Relaxed structures from a DFT study of interstitial H near the interface of nitrided SiO2 on the polar faces of 4H-SiC

They can include metastable forms and reference structures, such as a clean host or a free molecule. Learned potentials proposed many of the starting structures, and made any amorphous part.

A periodic cell (C83H4N13O62Si122, charge +1), relaxed in r2SCAN:
284
Lattice="11.0972 0 0 -0.4268 11.089 0 -0.4669 -0.38 26.8402" pbc="T T T"
C 7.987 0.704 0.543
C 2.028 2.061 0.713
C 3.288 7.289 0.689
C 0.21 7.95 0.682
C 10.131 2.942 0.795
C 6.345 6.516 0.752
N 5.008 1.38 0.922
C 1.218 5.06 0.862
N 8.377 8.787 0.885
N 5.409 9.568 0.863
N 2.453 10.252 0.941
N 10.545 10.973 0.897
N 7.098 3.61 0.972
N 4.197 4.286 0.972
N 9.252 5.825 1.008
Si 7.108 10.01 1.244
Si 1.578 0.327 1.35
Si 9.73 1.138 1.3
Si 6.685 1.905 1.344
Si 5.032 7.853 1.268
Si 1.996 8.552 1.321
Si 10.048 9.29 1.286
Si 4.143 10.76 1.349
Si 3.76 2.591 1.352
Si 0.766 3.334 1.419
Si 8.78 4.137 1.427
Si 5.846 4.779 1.431
Si 2.948 5.516 1.419
Si 8.052 7.077 1.399
Si -0.156 6.251 1.459
C 1.58 0.38 3.246
C 9.685 1.135 3.211
C 6.714 1.86 3.24
C 4.999 7.772 3.192
C 1.996 8.496 3.224
C 10.127 9.239 3.206
C 7.134 10.029 3.181
C 4.148 10.735 3.244
C 3.717 2.595 3.255
C 0.749 3.337 3.29
C 8.835 4.09 3.299
C 5.859 4.829 3.303
C 2.887 5.563 3.291
C -0.118 6.288 3.315
C 7.984 7.058 3.279
Si 3.717 9.004 3.843
Si 8.842 10.488 3.838
Si 6.286 0.143 3.861
Si 3.292 0.874 3.872
Si 0.299 1.609 3.871
Si 8.411 2.355 3.885
Si 5.43 3.091 3.894
Si 2.457 3.83 3.907
Si 10.55 4.562 3.919
Si 7.56 5.33 3.919
Si 4.587 6.063 3.898
Si 1.593 6.782 3.892
Si 9.693 7.539 3.9
Si 6.704 8.298 3.852
Si 0.722 9.738 3.855
C 6.294 0.143 5.769
C 3.297 0.876 5.775
C 0.297 1.615 5.769
C 8.417 2.353 5.785
C 5.435 3.095 5.79
C 2.451 3.834 5.798
C 10.553 4.57 5.805
C 7.561 5.326 5.805
C 4.583 6.064 5.793
C 1.589 6.779 5.788
C 9.693 7.538 5.794
C 6.699 8.284 5.769
C 3.719 9.003 5.76
C 0.73 9.736 5.762
C 8.842 10.482 5.754
Si 1.575 0.382 6.346
Si 9.691 1.111 6.391
Si 6.714 1.866 6.411
Si 3.732 2.605 6.406
Si 0.74 3.339 6.407
Si 8.837 4.086 6.406
Si 5.856 4.826 6.419
Si 2.882 5.561 6.412
Si -0.127 6.303 6.408
Si 7.982 7.051 6.416
Si 5.002 7.782 6.41
Si 2.009 8.496 6.367
Si 10.119 9.259 6.405
Si 7.138 9.997 6.4
Si 4.167 10.736 6.352
C 1.588 0.373 8.25
C 9.699 1.106 8.279
C 6.713 1.865 8.307
C 3.734 2.606 8.295
C 0.742 3.333 8.297
C 8.833 4.092 8.284
C 5.85 4.824 8.314
C 2.88 5.565 8.299
C -0.126 6.312 8.292
C 7.985 7.049 8.315
C 4.996 7.779 8.311
C 2.012 8.494 8.294
C 10.126 9.265 8.311
C 7.134 9.998 8.302
C 4.18 10.738 8.281
Si 2.474 10.225 8.609
Si -0.118 -0.105 8.944
Si 7.992 0.632 8.94
Si 5.006 1.388 8.94
Si 2.041 2.085 8.902
Si 10.096 2.842 8.876
Si 7.136 3.599 8.941
Si 1.166 5.095 8.9
Si 9.27 5.808 8.939
Si 6.278 6.547 8.95
Si 8.415 8.774 8.947
Si 5.439 9.486 8.948
Si 4.148 4.332 8.955
Si 3.301 7.273 8.963
Si 0.286 8.023 8.956
H 1.809 10.409 10.148
C 10.083 2.841 10.727
C 7.986 0.639 10.839
C 4.989 1.374 10.836
C 2.039 2.061 10.774
C 7.135 3.604 10.837
C 1.162 5.108 10.765
C 9.268 5.807 10.843
C 6.27 6.553 10.848
C 8.413 8.787 10.843
C 5.403 9.495 10.85
C -0.1 -0.086 10.864
C 4.143 4.333 10.866
C 3.272 7.279 10.875
C 0.277 8.023 10.87
C 2.382 10.236 11.08
Si 0.724 3.341 11.176
Si 9.701 1.155 11.456
Si 6.701 1.882 11.455
Si 3.702 2.609 11.483
Si 8.861 4.071 11.453
Si 5.863 4.829 11.493
Si 2.84 5.54 11.509
Si -0.128 6.275 11.506
Si 7.987 7.054 11.453
Si 4.982 7.757 11.511
Si 10.114 9.287 11.5
Si 7.118 10.007 11.47
Si 4.161 10.752 11.486
Si 1.962 8.451 11.559
Si 1.534 0.461 11.65
C 0.726 3.329 12.902
C 6.675 1.89 13.322
C 7.993 7.065 13.316
C 9.716 1.179 13.355
C 3.682 2.616 13.392
C 8.893 4.057 13.372
C 5.898 4.838 13.405
C 2.819 5.508 13.446
C 4.962 7.73 13.431
C 1.957 8.477 13.422
C 10.108 9.319 13.408
C 7.103 10.015 13.355
C 4.124 10.718 13.373
C -0.134 6.26 13.46
C 1.568 0.439 13.583
Si 8.396 2.366 13.947
Si 2.205 3.744 13.916
Si -0.385 4.396 13.923
Si 7.655 5.338 13.944
Si 6.252 0.168 13.971
Si 0.333 1.863 13.961
Si 5.419 3.136 14.012
Si 9.669 7.588 13.983
Si 6.694 8.269 13.992
Si 3.679 8.984 13.963
Si 8.797 10.56 13.968
Si 3.33 0.901 14.051
Si 4.548 5.967 14.076
Si 1.559 6.727 14.125
Si 0.705 9.742 14.124
C 0.721 3.328 15.228
H 6.704 8.265 15.472
O 8.385 2.197 15.584
O 7.945 5.46 15.556
O 3.482 8.949 15.584
O 8.551 10.744 15.6
N 6.301 0.417 15.71
O 3.644 0.978 15.667
O 4.548 5.687 15.712
N 9.499 7.781 15.691
N 5.378 3.114 15.769
N 1.629 6.791 15.894
N 0.732 9.425 15.859
Si 7.923 0.76 16.221
Si 5.066 1.477 16.326
H 0.704 3.312 16.317
Si 2.133 8.434 16.334
Si 8.979 6.325 16.458
O 10.35 5.448 16.719
Si -0.633 8.776 16.736
Si 5.01 4.505 16.756
Si 0.604 6.253 17.211
O 6.123 5.18 17.73
O 7.913 0.873 17.797
O 3.909 3.937 17.843
O 8.217 6.782 17.775
O 0.023 7.683 17.752
O 4.92 1.533 17.938
O 2.598 8.408 17.854
O 9.742 9.693 17.852
Si 6.87 6.356 18.55
O 1.158 5.651 18.628
O 5.949 7.681 18.707
O 0.285 0.648 18.833
Si 3.996 2.601 18.777
O 2.519 1.987 18.977
Si 10.007 10.478 19.24
Si 7.617 0.392 19.306
O 6.028 10.344 19.346
Si 2.47 8.851 19.392
O 2.075 10.419 19.384
Si 1.724 0.738 19.582
O 9.005 -0.224 19.816
Si 5.536 8.84 19.766
O 7.433 5.812 19.953
Si 0.682 6.372 20.048
O 3.948 8.779 20.028
O 10.141 6.217 20.13
O 1.431 7.832 20.117
O 7.402 1.745 20.157
O 4.625 2.831 20.235
O -0.378 9.806 20.57
Si 8.805 5.525 20.769
O 8.926 3.898 20.884
O 1.416 0.862 21.182
O 6.237 8.442 21.159
Si 7.917 2.716 21.361
O 1.195 5.637 21.402
Si 5.127 2.625 21.756
Si 0.209 10.67 21.839
O 6.547 3.389 21.929
O 5.429 1.077 22.156
O 8.575 6.152 22.23
O 7.589 10.429 22.17
O 8.654 1.838 22.511
Si 6.604 9.207 22.518
O 10.526 0.04 22.785
O 3.979 3.126 22.763
O 1.263 9.899 22.802
Si 8.971 0.328 23.007
Si 1.296 5.779 23.004
O 5.301 9.81 23.255
O 2.355 6.919 23.442
Si 5.273 0.24 23.533
Si 7.727 6.618 23.501
O 7.334 8.171 23.476
O 1.826 4.375 23.574
O 6.394 5.71 23.665
O -0.098 6.136 23.732
O 3.714 0.228 23.876
Si 3.184 3.665 24.049
Si 2.034 10.354 24.16
O 8.624 0.012 24.577
O 4.592 7.32 24.715
O 6.136 0.871 24.777
O 4.2 4.682 24.793
Si 5.298 5.862 24.831
O 8.632 6.532 24.82
Si 2.993 7.524 24.789
O 2.571 9.057 24.938
O 1.502 0.126 25.13
O 2.653 2.532 25.078
Si 10.125 6.053 25.09
O -0.055 2.158 25.205
O 8.265 2.373 25.35
Si 7.598 0.87 25.505
O 9.987 4.471 25.462
Si 1.423 1.651 25.673
Si 9.734 2.913 25.812
O 2.52 6.699 26.117
O -0.286 7.146 26.117
O 6.141 5.856 26.207
H 0.795 4.687 26.612

A periodic cell (C83H4N13O62Si122, charge +1), relaxed in r2SCAN:
284
Lattice="11.0972 0 0 -0.4268 11.089 0 -0.4669 -0.38 26.8402" pbc="T T T"
C 7.977 0.707 0.545
C 2.018 2.064 0.714
C 3.278 7.294 0.693
C 0.2 7.955 0.684
C 10.12 2.945 0.795
C 6.334 6.52 0.755
N 4.996 1.383 0.926
C 1.207 5.064 0.864
N 8.366 8.793 0.889
N 5.397 9.573 0.869
N 2.441 10.256 0.945
N 10.535 10.977 0.9
N 7.085 3.613 0.973
N 4.184 4.29 0.975
N 9.241 5.83 1.009
Si 7.095 10.014 1.25
Si 9.719 1.141 1.303
Si 6.673 1.907 1.346
Si 5.019 7.859 1.274
Si 1.986 8.557 1.328
Si 10.038 9.295 1.29
Si 1.568 0.331 1.355
Si 3.748 2.594 1.357
Si 0.755 3.337 1.419
Si 8.767 4.141 1.424
Si 5.833 4.783 1.432
Si 2.936 5.521 1.422
Si 8.04 7.082 1.401
Si 4.131 10.764 1.357
Si -0.167 6.256 1.46
C 9.674 1.139 3.213
C 6.7 1.862 3.244
C 4.985 7.779 3.198
C 1.984 8.504 3.231
C 10.117 9.246 3.21
C 7.12 10.035 3.187
C 1.569 0.384 3.251
C 3.704 2.597 3.26
C 0.736 3.341 3.291
C 8.82 4.094 3.297
C 5.846 4.834 3.303
C 2.874 5.571 3.294
C -0.128 6.295 3.316
C 7.971 7.063 3.28
C 4.133 10.739 3.251
Si 8.828 10.492 3.841
Si 6.268 0.145 3.875
Si 3.279 0.875 3.885
Si 0.289 1.61 3.874
Si 8.397 2.359 3.883
Si 5.418 3.096 3.893
Si 2.445 3.837 3.902
Si 10.535 4.57 3.91
Si 7.547 5.335 3.916
Si 4.575 6.07 3.9
Si 1.583 6.793 3.902
Si 9.681 7.546 3.9
Si 6.69 8.304 3.856
Si 3.702 9.012 3.859
Si 0.712 9.744 3.867
C 6.266 0.143 5.784
C 3.28 0.88 5.789
C 0.288 1.615 5.774
C 8.402 2.357 5.784
C 5.424 3.1 5.791
C 2.437 3.843 5.794
C 10.533 4.582 5.795
C 7.547 5.331 5.802
C 4.572 6.07 5.793
C 1.579 6.798 5.798
C 9.679 7.545 5.792
C 6.686 8.288 5.771
C 3.703 9.011 5.775
C 0.717 9.742 5.775
C 8.826 10.485 5.754
Si 1.569 0.375 6.38
Si 9.677 1.113 6.386
Si 6.697 1.864 6.411
Si 3.72 2.61 6.393
Si 0.717 3.351 6.37
Si 8.819 4.091 6.397
Si 5.843 4.832 6.417
Si 2.87 5.574 6.407
Si -0.138 6.316 6.401
Si 7.97 7.057 6.412
Si 4.987 7.791 6.414
Si 2.001 8.52 6.416
Si 10.107 9.265 6.407
Si 7.119 10.003 6.402
Si 4.133 10.734 6.409
C 1.569 0.387 8.284
C 9.679 1.107 8.274
C 6.695 1.869 8.308
C 3.711 2.618 8.296
C 0.698 3.372 8.271
C 8.813 4.097 8.276
C 5.838 4.827 8.313
C 2.873 5.572 8.294
C -0.143 6.321 8.284
C 7.975 7.05 8.312
C 4.987 7.784 8.313
C 1.997 8.521 8.322
C 10.113 9.269 8.309
C 7.119 9.998 8.304
C 4.13 10.735 8.319
Si 1.978 2.137 8.743
Si -0.131 -0.101 8.941
Si 7.975 0.63 8.935
Si 4.995 1.371 8.942
Si 10.062 2.841 8.854
Si 7.121 3.599 8.935
Si 1.158 5.125 8.878
Si 9.26 5.812 8.929
Si 6.268 6.553 8.946
Si 8.405 8.776 8.942
Si 4.139 4.342 8.954
Si 3.285 7.289 8.958
Si 0.284 8.03 8.951
Si 5.415 9.499 8.951
Si 2.423 10.236 8.956
H 2.715 1.356 10.165
C 10.093 2.824 10.705
C 1.175 5.096 10.74
C 7.99 0.63 10.836
C 2.11 2.005 10.817
C 7.143 3.594 10.833
C 9.275 5.797 10.834
C 6.278 6.546 10.845
C 8.413 8.776 10.839
C -0.11 -0.106 10.856
C 4.996 1.37 10.851
C 4.155 4.332 10.87
C 3.282 7.268 10.868
C 0.282 8.011 10.863
C 5.413 9.485 10.856
C 2.419 10.227 10.886
Si 0.716 3.345 11.119
Si 9.706 1.134 11.448
Si 8.868 4.063 11.439
Si 7.993 7.044 11.446
Si 6.713 1.87 11.456
Si 3.777 2.631 11.545
Si 5.881 4.826 11.493
Si 2.852 5.543 11.502
Si -0.12 6.272 11.491
Si 4.989 7.75 11.506
Si 1.987 8.482 11.503
Si 10.114 9.264 11.491
Si 7.121 9.995 11.468
Si 4.146 10.721 11.488
Si 1.559 0.32 11.601
C 0.785 3.279 12.844
C 9.736 1.16 13.342
C 6.698 1.877 13.325
C 8.008 7.048 13.31
C 3.713 2.607 13.421
C 8.919 4.037 13.352
C 5.92 4.824 13.406
C 2.834 5.494 13.434
C -0.114 6.235 13.439
C 4.976 7.715 13.427
C 1.974 8.473 13.387
C 10.121 9.298 13.401
C 7.118 10.001 13.355
C 4.146 10.705 13.375
C 1.599 0.394 13.543
Si 0.366 1.822 13.908
Si 8.421 2.349 13.94
Si 2.231 3.729 13.898
Si -0.353 4.365 13.871
Si 7.68 5.322 13.936
Si 6.269 0.152 13.971
Si 3.352 0.874 14.048
Si 5.454 3.124 14.03
Si 9.684 7.567 13.974
Si 6.708 8.254 13.988
Si 3.691 8.971 13.951
Si 8.813 10.541 13.963
Si 4.564 5.954 14.072
Si 1.576 6.72 14.101
Si 0.722 9.715 14.11
C 0.74 3.296 15.17
O 7.97 5.432 15.548
H 6.721 8.247 15.468
O 8.411 2.185 15.576
O 3.491 8.932 15.572
O 8.57 10.734 15.595
N 6.319 0.406 15.711
O 3.657 0.964 15.666
O 4.554 5.665 15.707
N 9.516 7.757 15.682
N 5.406 3.098 15.782
N 0.743 9.408 15.846
N 1.642 6.779 15.875
Si 7.942 0.751 16.218
Si 5.08 1.46 16.33
H 0.702 3.288 16.258
Si 2.144 8.419 16.323
Si 9.002 6.298 16.449
O 10.376 5.423 16.704
Si -0.62 8.758 16.726
Si 5.022 4.493 16.759
Si 0.623 6.237 17.199
O 6.131 5.178 17.728
O 0.036 7.664 17.74
O 7.932 0.87 17.793
O 3.919 3.922 17.841
O 8.241 6.755 17.766
O 2.606 8.395 17.844
O 9.756 9.673 17.845
O 4.926 1.517 17.941
Si 6.887 6.351 18.543
O 1.171 5.64 18.622
O 5.976 7.684 18.693
O 0.291 0.632 18.827
Si 4.001 2.587 18.777
O 2.524 1.975 18.974
Si 10.015 10.46 19.234
Si 7.629 0.387 19.301
O 6.035 10.343 19.336
Si 2.481 8.841 19.381
O 2.083 10.407 19.374
Si 1.729 0.725 19.577
O 9.012 -0.243 19.808
Si 5.549 8.837 19.753
O 7.442 5.811 19.951
Si 0.691 6.363 20.042
O 3.96 8.768 20.01
O 10.149 6.211 20.124
O 1.441 7.823 20.107
O 7.417 1.739 20.153
O 4.628 2.823 20.235
O -0.372 9.792 20.567
Si 8.812 5.521 20.767
O 8.932 3.894 20.881
O 6.245 8.441 21.15
O 1.42 0.848 21.176
Si 7.924 2.712 21.36
O 1.198 5.636 21.401
Si 5.13 2.621 21.757
Si 0.21 10.659 21.837
O 6.552 3.384 21.924
O 5.432 1.073 22.154
O 8.578 6.147 22.229
O 7.585 10.433 22.168
O 8.66 1.837 22.511
Si 6.603 9.206 22.511
O 10.524 0.031 22.777
O 3.986 3.122 22.765
O 1.261 9.892 22.804
Si 8.971 0.325 23.008
Si 1.296 5.778 23.004
O 5.297 9.804 23.246
O 2.35 6.922 23.444
Si 5.271 0.234 23.529
Si 7.727 6.617 23.498
O 7.336 8.171 23.468
O 1.83 4.373 23.569
O 6.393 5.711 23.666
O -0.098 6.131 23.733
O 3.711 0.226 23.869
Si 3.186 3.662 24.05
Si 2.032 10.354 24.16
O 8.623 0.011 24.577
O 4.588 7.32 24.71
O 6.133 0.862 24.774
O 4.201 4.68 24.794
Si 5.296 5.863 24.831
O 8.63 6.535 24.817
Si 2.989 7.525 24.791
O 2.571 9.059 24.942
O 1.499 0.129 25.127
O 2.649 2.531 25.078
Si 10.122 6.054 25.09
O -0.061 2.159 25.206
O 8.259 2.371 25.348
Si 7.593 0.867 25.505
O 9.979 4.471 25.462
Si 1.417 1.652 25.674
Si 9.726 2.913 25.812
O 2.516 6.701 26.12
O -0.292 7.148 26.118
O 6.135 5.863 26.209
H 0.786 4.69 26.614

A periodic cell (C83H4N13O62Si122, net moment 1 μB), relaxed in r2SCAN:
284
Lattice="11.0972 0 0 -0.4268 11.089 0 -0.4669 -0.38 26.8402" pbc="T T T"
C 7.984 0.702 0.547
C 2.024 2.059 0.716
C 3.284 7.288 0.696
C 0.206 7.948 0.688
C 10.127 2.939 0.799
C 6.339 6.515 0.757
N 5.003 1.378 0.925
C 1.213 5.058 0.865
N 8.373 8.786 0.887
N 5.403 9.566 0.867
N 2.447 10.25 0.942
N 10.541 10.971 0.899
N 7.093 3.608 0.972
N 4.191 4.284 0.973
N 9.248 5.823 1.007
Si 9.727 1.135 1.311
Si 5.025 7.853 1.281
Si 1.992 8.551 1.333
Si 10.044 9.288 1.297
Si 7.102 10.007 1.255
Si 1.574 0.324 1.361
Si 6.679 1.903 1.353
Si 3.756 2.589 1.364
Si 0.762 3.332 1.428
Si 8.774 4.135 1.433
Si 5.84 4.776 1.437
Si 2.942 5.514 1.427
Si 8.047 7.076 1.405
Si 4.137 10.758 1.362
Si -0.161 6.249 1.467
C 1.575 0.378 3.25
C 9.682 1.133 3.215
C 6.708 1.857 3.244
C 4.992 7.772 3.198
C 1.99 8.497 3.23
C 10.123 9.239 3.211
C 7.128 10.029 3.184
C 4.14 10.733 3.249
C 3.711 2.592 3.26
C 0.744 3.334 3.294
C 8.829 4.088 3.3
C 5.854 4.827 3.303
C 2.88 5.563 3.294
C -0.122 6.287 3.318
C 7.979 7.056 3.279
Si 8.835 10.487 3.847
Si 6.276 0.14 3.877
Si 3.284 0.87 3.891
Si 0.298 1.604 3.887
Si 8.405 2.353 3.891
Si 5.424 3.089 3.901
Si 2.451 3.829 3.915
Si 10.545 4.561 3.924
Si 7.555 5.328 3.923
Si 4.581 6.061 3.904
Si 1.589 6.785 3.907
Si 9.688 7.538 3.907
Si 6.699 8.298 3.859
Si 3.708 9.006 3.862
Si 0.719 9.739 3.873
C 6.276 0.138 5.778
C 3.287 0.875 5.785
C 0.298 1.607 5.78
C 8.411 2.351 5.785
C 5.43 3.092 5.79
C 2.446 3.834 5.799
C 10.547 4.568 5.804
C 7.556 5.324 5.805
C 4.578 6.06 5.791
C 1.585 6.788 5.796
C 9.687 7.537 5.794
C 6.696 8.283 5.767
C 3.709 9.003 5.771
C 0.723 9.738 5.77
C 8.834 10.48 5.755
Si 1.58 0.37 6.4
Si 9.688 1.11 6.396
Si 6.706 1.859 6.416
Si 3.725 2.6 6.413
Si 0.734 3.335 6.41
Si 8.832 4.084 6.408
Si 5.85 4.823 6.422
Si 2.875 5.564 6.417
Si -0.129 6.303 6.412
Si 7.978 7.05 6.418
Si 4.996 7.781 6.407
Si 2.002 8.512 6.411
Si 10.115 9.258 6.411
Si 7.126 9.998 6.407
Si 4.14 10.733 6.403
C 1.584 0.365 8.283
C 9.689 1.105 8.277
C 6.707 1.864 8.309
C 3.731 2.607 8.294
C 0.735 3.337 8.293
C 8.827 4.089 8.283
C 5.848 4.819 8.313
C 2.877 5.566 8.298
C -0.135 6.306 8.291
C 7.983 7.045 8.314
C 5.008 7.764 8.291
C 1.981 8.506 8.3
C 10.114 9.262 8.308
C 7.124 9.995 8.303
C 4.144 10.748 8.292
Si -0.116 -0.104 8.937
Si 7.985 0.628 8.936
Si 4.997 1.373 8.939
Si 2.033 2.078 8.891
Si 10.093 2.838 8.87
Si 7.131 3.593 8.939
Si 1.165 5.097 8.894
Si 9.267 5.804 8.935
Si 6.276 6.543 8.944
Si 8.408 8.774 8.942
Si 5.405 9.492 8.946
Si 4.142 4.331 8.951
Si 3.29 7.298 8.957
Si 0.283 8.021 8.951
Si 2.44 10.225 8.955
H 3.702 8.994 9.691
C 10.085 2.838 10.722
C -0.112 -0.095 10.846
C 7.987 0.636 10.837
C 4.992 1.369 10.839
C 2.042 2.071 10.756
C 7.137 3.598 10.836
C 1.163 5.107 10.759
C 9.27 5.802 10.84
C 6.275 6.545 10.845
C 8.414 8.781 10.839
C 4.146 4.329 10.863
C 3.277 7.266 10.883
C 0.277 8.019 10.866
C 5.419 9.488 10.865
C 2.417 10.236 10.885
Si 0.73 3.336 11.162
Si 9.708 1.147 11.444
Si 6.699 1.875 11.449
Si 8.864 4.066 11.445
Si 7.99 7.049 11.445
Si 1.582 0.403 11.514
Si 3.703 2.601 11.47
Si 5.864 4.822 11.486
Si 2.841 5.534 11.502
Si -0.122 6.278 11.496
Si 4.99 7.748 11.514
Si 1.977 8.496 11.508
Si 10.117 9.283 11.484
Si 7.127 10.004 11.467
Si 4.14 10.735 11.482
C 0.733 3.33 12.888
C 9.724 1.174 13.345
C 6.683 1.886 13.32
C 7.997 7.061 13.312
C 3.687 2.612 13.383
C 8.9 4.053 13.367
C 5.903 4.834 13.403
C 2.823 5.504 13.443
C 4.969 7.724 13.433
C 1.965 8.488 13.39
C 10.112 9.315 13.396
C 7.111 10.012 13.355
C 4.136 10.716 13.37
C 1.589 0.42 13.509
C -0.129 6.255 13.454
Si 0.355 1.842 13.914
Si 8.405 2.361 13.937
Si 2.211 3.737 13.905
Si -0.376 4.385 13.913
Si 7.661 5.333 13.936
Si 3.683 8.986 13.945
Si 6.255 0.163 13.961
Si 3.332 0.892 14.023
Si 5.422 3.13 14.001
Si 9.676 7.586 13.969
Si 6.701 8.266 13.987
Si 8.805 10.557 13.958
Si 4.551 5.964 14.069
Si 1.565 6.734 14.098
Si 0.715 9.748 14.086
C 0.731 3.303 15.21
H 6.716 8.262 15.468
O 3.636 0.973 15.649
O 8.388 2.195 15.579
O 7.95 5.457 15.552
O 3.487 8.948 15.57
O 8.556 10.743 15.595
N 6.301 0.412 15.706
O 4.551 5.683 15.711
N 9.504 7.782 15.682
N 5.375 3.106 15.764
N 0.734 9.435 15.835
N 1.632 6.801 15.877
Si 7.924 0.758 16.208
Si 5.057 1.468 16.309
H 0.715 3.277 16.299
Si 2.132 8.444 16.309
Si 8.985 6.326 16.445
Si 5.012 4.498 16.746
O 10.356 5.45 16.714
Si -0.625 8.782 16.713
Si 0.61 6.262 17.192
O 6.126 5.172 17.725
O 0.027 7.69 17.739
O 7.917 0.87 17.788
O 3.915 3.935 17.845
O 8.223 6.778 17.767
O 2.59 8.431 17.837
O 9.755 9.696 17.84
O 4.906 1.52 17.926
Si 6.874 6.351 18.536
O 1.161 5.66 18.617
O 5.953 7.676 18.702
O 0.279 0.655 18.839
Si 3.996 2.594 18.767
O 2.513 1.995 18.982
Si 10.007 10.474 19.23
Si 7.619 0.385 19.291
O 6.024 10.341 19.336
Si 2.466 8.859 19.375
O 2.074 10.428 19.391
Si 1.719 0.745 19.584
O 9 -0.242 19.806
Si 5.533 8.837 19.753
O 7.434 5.81 19.946
Si 0.681 6.378 20.034
O 3.944 8.777 20.011
O 10.14 6.217 20.123
O 1.428 7.84 20.105
O 7.408 1.736 20.15
O 4.628 2.812 20.23
O -0.379 9.809 20.567
Si 8.805 5.52 20.759
O 8.928 3.892 20.872
O 1.409 0.868 21.184
O 6.226 8.445 21.153
Si 7.92 2.709 21.352
O 1.191 5.651 21.395
Si 5.13 2.615 21.75
Si 0.206 10.671 21.837
O 6.549 3.384 21.918
O 5.439 1.07 22.156
O 8.572 6.138 22.225
O 7.587 10.427 22.167
O 8.655 1.835 22.505
Si 6.601 9.204 22.513
O 10.521 0.033 22.785
O 3.986 3.115 22.761
O 1.262 9.901 22.798
Si 8.966 0.325 23.009
Si 1.293 5.78 22.998
O 5.304 9.806 23.259
O 2.346 6.921 23.444
Si 5.276 0.237 23.536
O 1.832 4.371 23.548
Si 7.727 6.609 23.497
O 7.335 8.163 23.461
O 6.394 5.704 23.666
O -0.1 6.125 23.733
O 3.714 0.228 23.867
Si 3.183 3.661 24.042
Si 2.034 10.357 24.157
O 8.616 0.008 24.576
O 4.588 7.317 24.696
O 6.134 0.868 24.779
O 4.197 4.68 24.785
Si 5.295 5.861 24.831
O 8.633 6.53 24.814
Si 2.991 7.524 24.79
O 2.574 9.059 24.931
O 1.502 0.13 25.124
O 2.645 2.533 25.072
Si 10.124 6.048 25.095
O -0.058 2.155 25.207
O 8.265 2.366 25.349
Si 7.595 0.865 25.515
O 9.981 4.466 25.46
Si 1.42 1.651 25.681
Si 9.731 2.909 25.821
O 2.523 6.702 26.118
O -0.29 7.144 26.118
O 6.131 5.862 26.207
H 0.79 4.683 26.615
